Relaxed structures: F-43m InSb(110) on Fm-3m NaI(110)

1 cell of InSb(110) on 1 of NaI(110), with [1-10] along [1-10]; the film is strained by −2.2% and −2.2% in the plane and +1.8% along its normal. The learned potential PET-MAD placed the film on the substrate, for up to three pairs of terminations. DFT then relaxed up to 6 Å on each side of the interface, with the rest of the substrate held and the rest of the film rigid, and the same atoms of each slab alone.

The interface (8 I, 10 In, 8 Na and 10 Sb atoms), relaxed in r2SCAN+rVV10:
36
Lattice="4.512 0 0 0 6.3809 0 0 0 53.76" pbc="T T F"
I 2.258 0.002 7.066
Na 2.253 3.196 7.325
Na 0.004 0.003 9.257
I 4.511 3.192 9.388
I 2.256 0 11.608
Na 2.256 3.19 11.608
Na 0 0 13.864
I 0 3.19 13.864
I 2.256 0 16.12
Na 2.256 3.19 16.12
Na 0.003 0.001 18.335
I 0.002 3.191 18.38
I 2.261 0 20.542
Na 2.26 3.182 20.674
Na 0.008 6.356 22.723
I 0.007 3.248 22.891
Sb 2.269 0.275 25.102
In 0.013 1.854 25.651
In 2.272 5.368 27.589
Sb 0.016 3.721 27.704
Sb 2.271 0.463 30
In 0.017 2.104 30
Sb 0.015 3.653 32.35
In 2.272 5.294 32.349
Sb 2.271 0.463 34.699
In 0.017 2.104 34.699
Sb 0.015 3.653 37.049
In 2.272 5.294 37.049
Sb 2.271 0.463 39.399
In 0.017 2.104 39.399
Sb 0.015 3.653 41.749
In 2.272 5.294 41.748
Sb 2.275 0.511 44.053
In 0.021 2.171 44.169
In 2.268 4.811 45.893
Sb 0.013 3.421 46.733

The strained slab of F-43m InSb(110) alone (10 In and 10 Sb atoms), relaxed in r2SCAN+rVV10:
20
Lattice="4.512 0 0 0 6.3809 0 0 0 35.84" pbc="T T F"
Sb 2.269 0.229 7.044
In 0.013 1.628 7.892
In 2.272 5.376 9.608
Sb 0.016 3.709 9.742
Sb 2.272 0.463 12.046
In 0.017 2.104 12.046
Sb 0.016 3.653 14.396
In 2.273 5.295 14.395
Sb 2.272 0.463 16.745
In 0.017 2.104 16.745
Sb 0.016 3.653 19.095
In 2.273 5.295 19.095
Sb 2.272 0.463 21.445
In 0.017 2.104 21.445
Sb 0.016 3.653 23.794
In 2.273 5.295 23.794
Sb 2.275 0.511 26.099
In 0.021 2.171 26.215
In 2.269 4.811 27.939
Sb 0.013 3.422 28.779
